Relaxed structures from a DFT study of these cases:
- the reaction Ga(py)* + pyridine(g) → Ga(py)2* (py = pyridine) at a top Ga atom (originally bonded to 5 F) on GaF3(01-12) at its fivefold site
- the reaction Ga(py)2* + 3 F* → Ga vacancy + GaF3(py)2(g) (py = pyridine) at a top Ga atom (originally bonded to 5 F) on GaF3(01-12) at its fivefold site
- the reaction Ga* + 3 F* → Ga vacancy + GaF3(g) at a top Ga atom (originally bonded to 5 F) on GaF3(01-12) at its fivefold site
- the reaction Ga* + 3 F* + 2 pyridine(g) → Ga vacancy + GaF3(py)2(g) (py = pyridine) at a top Ga atom (originally bonded to 5 F) on GaF3(01-12) at its fivefold site
- the vacancy left by removing a top Ga atom (originally bonded to 5 F) and 3 F on GaF3(01-12) at its fivefold site
- the etch reaction GaF3(s) + 2 pyridine(g) → GaF3(py)2(g) (py = pyridine) of bulk GaF3 (R-3c)
- a top Ga atom (originally bonded to 5 F) carrying 1 py (py = pyridine) on GaF3(01-12) at its fivefold site
- a top Ga atom (originally bonded to 5 F) carrying 2 py (py = pyridine) on GaF3(01-12) at its fivefold site

They can include metastable forms and reference structures, such as a clean host or a free molecule. Learned potentials proposed many of the starting structures, and made any amorphous part.

A slab (C10F144Ga48H10N2), relaxed in r2SCAN+rVV10 with the first 56 atoms held:
214
Lattice="14.2072 0 0 0.9766 14.1736 0 0 0 30" pbc="T T F"
F 6.819 0.623 6
F 13.922 0.623 6
F 3.511 4.167 6.001
F 10.614 4.166 6
F 7.306 7.71 6
F 14.411 7.71 6
F 3.999 11.253 6
F 11.103 11.253 6
F 2.131 0.551 7.268
F 9.235 0.551 7.268
F 4.355 1.89 7.332
F 11.459 1.89 7.331
F 5.927 4.095 7.269
F 13.031 4.095 7.268
F 1.047 5.433 7.332
F 8.151 5.433 7.331
F 2.62 7.638 7.269
F 9.723 7.638 7.268
F 4.843 8.977 7.332
F 11.947 8.977 7.331
F 6.415 11.182 7.269
F 13.519 11.181 7.269
F 1.536 12.52 7.332
F 8.639 12.52 7.331
Ga 0.254 0.226 7.605
Ga 7.357 0.226 7.605
Ga 4.05 3.77 7.606
Ga 11.153 3.77 7.605
Ga 0.742 7.313 7.606
Ga 7.846 7.313 7.605
Ga 4.538 10.857 7.606
Ga 11.642 10.857 7.605
Ga 3.792 0.278 8.02
Ga 10.896 0.278 8.02
Ga 0.484 3.821 8.02
Ga 7.588 3.821 8.02
Ga 4.28 7.365 8.02
Ga 11.384 7.365 8.02
Ga 0.973 10.908 8.02
Ga 8.076 10.908 8.02
F 7.137 2.047 8.249
F 14.241 2.047 8.249
F 2.252 3.317 8.225
F 9.355 3.317 8.225
F 3.829 5.591 8.25
F 10.933 5.591 8.249
F 6.048 6.86 8.226
F 13.151 6.86 8.225
F 7.626 9.134 8.249
F 14.729 9.134 8.25
F 2.74 10.403 8.226
F 9.844 10.403 8.225
F 4.318 12.678 8.249
F 11.421 12.678 8.249
F 6.536 13.947 8.225
F 13.639 13.947 8.225
F 4.583 3.447 9.468
F 11.67 3.439 9.463
F 1.232 7.029 9.508
F 8.356 6.983 9.472
F 5.077 10.532 9.461
F 12.158 10.526 9.459
F 1.771 14.08 9.454
F 8.857 14.072 9.467
F 3.433 0.878 9.717
F 10.515 0.876 9.711
F 7.218 4.42 9.714
F 14.309 4.407 9.703
F 10.981 7.948 9.713
F 3.95 7.965 9.718
F 7.702 11.512 9.711
F 14.788 11.547 9.687
F 12.872 0.88 10.843
F 13.322 7.978 10.803
F 1.531 9.358 10.803
F 2.972 11.548 10.82
F 5.779 0.881 10.873
F 1.026 2.242 10.883
F 8.122 2.233 10.876
F 2.48 4.412 10.852
F 9.569 4.416 10.857
F 4.849 5.781 10.921
F 11.908 5.777 10.894
F 6.256 7.955 10.93
F 8.599 9.324 10.875
F 10.05 11.506 10.853
F 5.316 12.873 10.886
F 12.391 12.872 10.874
Ga 0.475 0.462 11.197
Ga 7.582 0.459 11.217
Ga 4.274 4.012 11.218
Ga 11.379 4.002 11.216
Ga 8.076 7.543 11.22
Ga 4.75 11.097 11.204
Ga 11.86 11.086 11.206
Ga 0.935 7.59 11.32
Ga 1.212 11.086 11.423
Ga 4.034 0.469 11.487
Ga 11.136 0.47 11.474
Ga 0.72 4.026 11.469
Ga 7.83 4.008 11.476
Ga 4.495 7.559 11.511
Ga 11.647 7.564 11.484
Ga 8.31 11.097 11.473
F 2.227 0.057 11.834
F 9.325 0.052 11.839
F 10.837 2.292 11.846
F 6.024 3.587 11.834
F 13.117 3.556 11.813
F 0.403 5.808 11.823
F 2.735 7.101 11.818
F 9.825 7.15 11.846
F 6.503 10.686 11.83
F 13.603 10.693 11.806
F 0.922 12.928 11.805
F 3.757 2.298 11.859
F 7.556 5.833 11.863
F 4.232 9.4 11.858
F 11.32 9.391 11.859
F 8.03 12.926 11.852
F 0.094 1.084 12.962
F 7.213 1.098 12.996
F 3.907 4.643 13.008
F 10.977 4.631 12.986
F 0.596 8.158 12.96
F 7.711 8.186 12.995
F 4.404 11.731 12.994
F 11.452 11.741 12.97
F 1.837 10.825 13.144
F 4.587 0.114 13.249
F 11.671 0.133 13.241
F 8.378 3.648 13.235
F 1.309 3.723 13.229
F 8.844 10.753 13.239
F 12.172 7.222 13.268
F 4.932 7.277 13.342
F 13.369 4.606 14.299
F 13.845 11.707 14.327
F 6.29 4.506 14.445
F 2.51 0.968 14.456
F 9.597 1.004 14.478
F 4.836 2.416 14.516
F 11.989 2.44 14.508
F 8.728 5.956 14.471
F 10.118 8.123 14.455
F 6.753 11.618 14.463
F 2.051 13.039 14.46
F 9.133 13.057 14.505
Ga 0.689 0.652 14.63
F 5.331 9.504 14.634
F 12.45 9.548 14.568
Ga 12.062 11.347 14.636
Ga 7.79 0.686 14.676
Ga 4.468 4.209 14.679
Ga 11.601 4.244 14.657
Ga 8.336 7.758 14.651
Ga 4.941 11.314 14.679
F 1.459 6.046 14.844
Ga 0.924 4.252 15.047
Ga 1.415 11.238 14.959
Ga 4.286 0.642 15.106
Ga 11.41 0.674 15.096
Ga 8.101 4.204 15.075
Ga 11.917 7.762 15.095
F 0.926 9.444 15.089
Ga 8.559 11.281 15.09
Ga 4.864 7.725 15.227
F 2.994 8.03 15.198
F 0.562 2.329 15.322
F 6.712 7.246 15.332
F 6.147 0.239 15.392
F 13.256 0.223 15.372
F 2.808 3.842 15.426
F 9.959 3.781 15.377
F 8.134 9.421 15.438
F 3.296 10.868 15.387
F 10.421 10.894 15.373
F 7.648 2.352 15.454
F 4.446 5.845 15.529
F 11.464 5.899 15.466
F 4.822 12.969 15.481
F 11.928 12.992 15.459
F 13.684 7.38 15.69
Ga 1.301 7.729 15.966
F 1.041 11.804 16.584
F 3.942 1.191 16.731
F 11.059 1.205 16.722
F 14.416 4.372 16.658
F 7.74 4.762 16.692
F 11.458 8.275 16.727
F 8.197 11.809 16.715
F 4.878 8.145 16.953
H 3.634 6.32 17.448
H 13.302 9.125 17.476
N 1.579 6.484 17.587
N 1.168 9.076 17.561
H 3.227 9.132 17.774
H 13.744 6.58 17.914
C 2.769 6.059 18.034
C 14.179 9.501 17.994
C 2.285 9.508 18.162
C 0.478 6.231 18.316
C 14.062 10.369 19.063
C 2.895 5.346 19.213
C 2.239 10.392 19.225
H 13.078 10.686 19.382
H 3.876 5.017 19.526
C 0.534 5.543 19.51
H 3.164 10.731 19.672
C 1.006 10.829 19.685
C 1.76 5.081 19.964
H 13.826 5.357 20.055
H 0.943 11.523 20.513
H 1.831 4.526 20.891

A slab (C10F144Ga48H10N2), relaxed in r2SCAN+rVV10 with the first 56 atoms held:
214
Lattice="14.2072 0 0 0.9766 14.1736 0 0 0 30" pbc="T T F"
F 6.819 0.623 6
F 13.922 0.623 6
F 3.511 4.167 6.001
F 10.614 4.166 6
F 7.306 7.71 6
F 14.411 7.71 6
F 3.999 11.253 6
F 11.103 11.253 6
F 2.131 0.551 7.268
F 9.235 0.551 7.268
F 4.355 1.89 7.332
F 11.459 1.89 7.331
F 5.927 4.095 7.269
F 13.031 4.095 7.268
F 1.047 5.433 7.332
F 8.151 5.433 7.331
F 2.62 7.638 7.269
F 9.723 7.638 7.268
F 4.843 8.977 7.332
F 11.947 8.977 7.331
F 6.415 11.182 7.269
F 13.519 11.181 7.269
F 1.536 12.52 7.332
F 8.639 12.52 7.331
Ga 0.254 0.226 7.605
Ga 7.357 0.226 7.605
Ga 4.05 3.77 7.606
Ga 11.153 3.77 7.605
Ga 0.742 7.313 7.606
Ga 7.846 7.313 7.605
Ga 4.538 10.857 7.606
Ga 11.642 10.857 7.605
Ga 3.792 0.278 8.02
Ga 10.896 0.278 8.02
Ga 0.484 3.821 8.02
Ga 7.588 3.821 8.02
Ga 4.28 7.365 8.02
Ga 11.384 7.365 8.02
Ga 0.973 10.908 8.02
Ga 8.076 10.908 8.02
F 7.137 2.047 8.249
F 14.241 2.047 8.249
F 2.252 3.317 8.225
F 9.355 3.317 8.225
F 3.829 5.591 8.25
F 10.933 5.591 8.249
F 6.048 6.86 8.226
F 13.151 6.86 8.225
F 7.626 9.134 8.249
F 14.729 9.134 8.25
F 2.74 10.403 8.226
F 9.844 10.403 8.225
F 4.318 12.678 8.249
F 11.421 12.678 8.249
F 6.536 13.947 8.225
F 13.639 13.947 8.225
F 11.672 3.418 9.451
F 4.584 3.455 9.47
F 1.244 7.028 9.504
F 8.341 6.982 9.48
F 5.077 10.533 9.46
F 12.12 10.56 9.509
F 1.773 14.086 9.457
F 8.854 14.079 9.47
F 3.435 0.885 9.716
F 10.518 0.856 9.718
F 7.213 4.427 9.712
F 14.308 4.411 9.699
F 3.965 7.96 9.728
F 10.916 7.979 9.671
F 7.721 11.521 9.711
F 14.807 11.54 9.693
F 13.316 7.968 10.719
F 12.874 0.877 10.842
F 9.567 4.42 10.845
F 11.895 5.754 10.804
F 1.549 9.344 10.824
F 2.973 11.547 10.821
F 5.775 0.897 10.874
F 1.03 2.249 10.891
F 8.118 2.241 10.873
F 2.481 4.426 10.854
F 4.838 5.795 10.936
F 8.595 9.324 10.866
F 10.067 11.515 10.943
F 5.316 12.883 10.885
F 12.392 12.855 10.946
F 6.264 7.961 11.014
Ga 0.472 0.461 11.203
Ga 7.578 0.464 11.223
Ga 4.274 4.019 11.22
Ga 11.374 3.988 11.197
Ga 8.088 7.546 11.233
Ga 4.751 11.104 11.202
Ga 0.918 7.599 11.311
Ga 11.871 11.072 11.324
Ga 11.638 7.547 11.359
Ga 1.22 11.084 11.439
Ga 4.034 0.478 11.491
Ga 11.135 0.46 11.486
Ga 0.72 4.03 11.46
Ga 7.83 4.013 11.469
Ga 4.48 7.567 11.533
Ga 8.309 11.106 11.476
F 2.229 0.067 11.835
F 10.829 2.294 11.833
F 6.024 3.6 11.837
F 13.116 3.559 11.799
F 14.596 5.814 11.801
F 9.846 7.123 11.829
F 11.309 9.326 11.842
F 13.637 10.633 11.79
F 6.498 10.684 11.814
F 0.931 12.925 11.814
F 8.01 12.939 11.849
F 9.316 0.063 11.852
F 3.756 2.311 11.864
F 7.562 5.837 11.872
F 2.711 7.127 11.851
F 4.228 9.407 11.867
F 14.668 8.128 12.946
F 0.105 1.102 12.964
F 7.199 1.127 12.996
F 10.979 4.623 12.973
F 3.911 4.662 13.015
F 7.876 8.194 13.034
F 4.405 11.742 12.986
F 12.156 7.014 13.112
F 11.58 11.6 13.126
F 11.694 0.177 13.237
F 8.401 3.657 13.227
F 1.326 3.793 13.231
F 1.847 10.786 13.157
F 8.809 10.757 13.23
F 4.581 0.143 13.26
F 4.902 7.276 13.373
F 13.374 4.628 14.215
F 12.375 9.367 14.301
F 13.894 11.675 14.317
F 6.307 4.511 14.425
F 8.819 5.973 14.412
F 6.741 11.629 14.427
F 2.052 13.049 14.442
F 2.503 0.981 14.479
F 9.587 1.074 14.456
F 12.015 2.441 14.497
F 9.103 13.096 14.51
Ga 0.68 0.656 14.639
F 4.791 2.451 14.567
Ga 11.628 4.222 14.632
F 5.353 9.497 14.646
Ga 7.793 0.724 14.673
Ga 4.475 4.243 14.686
Ga 8.418 7.748 14.713
Ga 4.942 11.313 14.668
Ga 12.118 7.659 14.822
F 1.243 6.189 14.94
Ga 12.148 11.246 14.93
Ga 8.122 4.23 15.046
Ga 0.892 4.293 15.04
F 10.263 8.015 15.041
Ga 1.399 11.238 14.971
Ga 4.274 0.642 15.126
Ga 11.393 0.66 15.097
F 0.936 9.391 15.132
Ga 8.548 11.309 15.077
F 0.572 2.365 15.3
F 6.763 7.195 15.278
Ga 4.923 7.724 15.255
F 3.306 10.835 15.349
F 10.328 10.84 15.307
F 13.259 0.24 15.395
F 6.143 0.3 15.404
F 9.999 3.851 15.395
F 2.765 3.98 15.422
F 3.04 7.979 15.36
F 8.132 9.404 15.431
F 11.846 13.061 15.378
F 7.659 2.401 15.461
F 11.623 5.925 15.464
F 4.824 12.966 15.484
F 4.507 5.84 15.586
F 13.506 7.604 16.029
Ga 1.309 7.796 16.111
F 12.623 10.667 16.533
F 14.293 4.413 16.613
F 7.802 4.863 16.645
F 1.203 11.814 16.618
F 11.059 1.282 16.699
F 8.102 11.799 16.696
F 3.922 1.184 16.754
F 5.05 8.122 16.981
H 3.621 6.467 17.481
H 3.472 9.18 17.639
N 1.559 6.482 17.667
N 1.398 9.139 17.675
H 13.547 9.242 17.825
H 13.735 6.438 18.043
C 2.786 6.108 18.062
C 2.587 9.57 18.128
C 14.479 9.581 18.25
C 0.495 6.12 18.402
C 2.984 5.321 19.181
C 2.679 10.465 19.176
C 14.501 10.475 19.303
H 3.991 5.031 19.448
C 0.623 5.355 19.544
H 3.655 10.796 19.503
H 13.564 10.824 19.716
C 1.515 10.928 19.773
C 1.885 4.933 19.933
H 13.944 5.077 20.096
H 1.561 11.641 20.586
H 2.012 4.312 20.811

A slab (C10F144Ga48H10N2), relaxed in r2SCAN+rVV10 with the first 56 atoms held:
214
Lattice="14.2072 0 0 0.9766 14.1736 0 0 0 30" pbc="T T F"
F 6.819 0.623 6
F 13.922 0.623 6
F 3.511 4.167 6.001
F 10.614 4.166 6
F 7.306 7.71 6
F 14.411 7.71 6
F 3.999 11.253 6
F 11.103 11.253 6
F 2.131 0.551 7.268
F 9.235 0.551 7.268
F 4.355 1.89 7.332
F 11.459 1.89 7.331
F 5.927 4.095 7.269
F 13.031 4.095 7.268
F 1.047 5.433 7.332
F 8.151 5.433 7.331
F 2.62 7.638 7.269
F 9.723 7.638 7.268
F 4.843 8.977 7.332
F 11.947 8.977 7.331
F 6.415 11.182 7.269
F 13.519 11.181 7.269
F 1.536 12.52 7.332
F 8.639 12.52 7.331
Ga 0.254 0.226 7.605
Ga 7.357 0.226 7.605
Ga 4.05 3.77 7.606
Ga 11.153 3.77 7.605
Ga 0.742 7.313 7.606
Ga 7.846 7.313 7.605
Ga 4.538 10.857 7.606
Ga 11.642 10.857 7.605
Ga 3.792 0.278 8.02
Ga 10.896 0.278 8.02
Ga 0.484 3.821 8.02
Ga 7.588 3.821 8.02
Ga 4.28 7.365 8.02
Ga 11.384 7.365 8.02
Ga 0.973 10.908 8.02
Ga 8.076 10.908 8.02
F 7.137 2.047 8.249
F 14.241 2.047 8.249
F 2.252 3.317 8.225
F 9.355 3.317 8.225
F 3.829 5.591 8.25
F 10.933 5.591 8.249
F 6.048 6.86 8.226
F 13.151 6.86 8.225
F 7.626 9.134 8.249
F 14.729 9.134 8.25
F 2.74 10.403 8.226
F 9.844 10.403 8.225
F 4.318 12.678 8.249
F 11.421 12.678 8.249
F 6.536 13.947 8.225
F 13.639 13.947 8.225
F 1.778 14.067 9.45
F 11.634 3.441 9.469
F 4.594 3.453 9.471
F 1.249 7.036 9.501
F 8.337 6.986 9.483
F 5.077 10.534 9.462
F 12.118 10.56 9.511
F 8.849 14.081 9.473
F 10.514 0.849 9.717
F 3.44 0.88 9.72
F 7.223 4.422 9.719
F 14.309 4.447 9.675
F 3.963 7.963 9.726
F 10.915 7.98 9.671
F 7.721 11.518 9.713
F 14.807 11.534 9.697
F 13.322 7.969 10.728
F 12.88 0.855 10.835
F 1.054 2.223 10.829
F 2.495 4.414 10.83
F 11.896 5.75 10.836
F 1.545 9.341 10.841
F 2.972 11.542 10.826
F 5.777 0.896 10.885
F 8.117 2.244 10.888
F 9.567 4.433 10.897
F 4.841 5.793 10.937
F 8.589 9.327 10.876
F 10.063 11.518 10.949
F 12.393 12.848 10.935
F 5.315 12.883 10.896
F 6.258 7.964 11.013
Ga 0.478 0.457 11.19
Ga 7.582 0.465 11.228
Ga 4.28 4.016 11.221
Ga 8.083 7.547 11.238
Ga 4.75 11.102 11.204
Ga 11.373 3.983 11.257
Ga 0.918 7.59 11.314
Ga 11.868 11.075 11.328
Ga 0.722 4.004 11.403
Ga 11.632 7.548 11.354
Ga 1.218 11.083 11.445
Ga 4.037 0.479 11.497
Ga 11.137 0.453 11.479
Ga 7.831 4.017 11.486
Ga 4.479 7.565 11.527
Ga 8.307 11.109 11.482
F 13.136 3.466 11.683
F 2.231 0.068 11.844
F 10.812 2.268 11.83
F 0.436 5.791 11.776
F 2.716 7.123 11.848
F 9.837 7.134 11.835
F 11.305 9.335 11.837
F 13.636 10.637 11.803
F 6.496 10.687 11.822
F 0.941 12.928 11.822
F 9.315 0.048 11.851
F 3.762 2.311 11.87
F 6.025 3.607 11.855
F 7.547 5.843 11.879
F 4.229 9.404 11.873
F 8.005 12.941 11.855
F 0.124 1.125 12.96
F 7.199 1.13 13.005
F 11.041 4.557 13.046
F 3.911 4.665 13.022
F 14.698 8.092 12.97
F 7.844 8.202 13.038
F 4.395 11.744 12.989
F 1.353 3.671 13.145
F 12.167 7.074 13.094
F 11.578 11.622 13.133
F 11.716 0.136 13.22
F 1.839 10.787 13.168
F 8.809 10.768 13.242
F 4.575 0.154 13.278
F 8.383 3.666 13.255
F 4.878 7.254 13.38
F 13.415 4.719 13.805
F 12.385 9.422 14.301
F 13.9 11.715 14.325
F 9.603 1.077 14.425
F 12.071 2.411 14.368
F 8.792 5.996 14.421
F 6.73 11.618 14.433
F 2.064 13.052 14.442
F 2.498 0.985 14.496
F 6.284 4.471 14.537
F 9.093 13.112 14.534
Ga 0.691 0.663 14.625
F 4.705 2.468 14.626
F 5.312 9.483 14.618
Ga 7.808 0.744 14.678
Ga 11.828 4.217 14.745
Ga 4.423 4.263 14.713
Ga 8.383 7.763 14.718
Ga 4.932 11.306 14.666
Ga 12.094 7.72 14.799
Ga 0.711 4.247 14.851
Ga 12.149 11.295 14.942
F 1.015 6.077 15.028
F 10.232 8.076 14.992
Ga 1.397 11.263 14.977
Ga 4.272 0.635 15.147
Ga 11.417 0.71 15.051
Ga 8.195 4.233 15.074
Ga 8.542 11.319 15.087
Ga 4.87 7.717 15.242
F 0.928 9.419 15.155
F 0.626 2.404 15.341
F 6.723 7.223 15.307
F 2.947 7.892 15.325
F 10.329 10.881 15.333
F 6.144 0.343 15.414
F 13.296 0.277 15.409
F 10.097 3.888 15.39
F 2.625 4.066 15.37
F 11.638 6.016 15.401
F 8.108 9.421 15.444
F 3.3 10.831 15.362
F 11.871 13.111 15.394
F 7.723 2.4 15.501
F 4.823 12.959 15.489
F 4.467 5.842 15.638
F 13.29 4.151 16.053
F 13.478 7.675 16.054
Ga 1.245 7.834 16.143
F 12.641 10.703 16.538
F 11.12 1.367 16.649
F 1.213 11.819 16.634
F 7.89 4.87 16.674
F 8.08 11.81 16.704
F 3.887 1.143 16.784
F 4.951 8.186 16.956
H 13.792 5.804 17.537
N 1.574 6.364 17.536
H 3.399 9.248 17.64
H 3.591 6.825 17.698
N 1.331 9.113 17.725
C 0.567 5.56 17.914
H 13.478 9.145 17.904
C 2.815 6.13 17.994
C 2.51 9.6 18.15
C 14.402 9.527 18.308
C 0.781 4.446 18.705
C 3.097 5.036 18.792
H 14.152 3.805 18.949
C 2.072 4.166 19.134
H 4.115 4.868 19.114
C 2.585 10.51 19.184
C 14.409 10.442 19.342
H 3.554 10.884 19.487
H 2.275 3.282 19.724
H 13.467 10.769 19.76
C 1.414 10.943 19.788
H 1.445 11.673 20.588
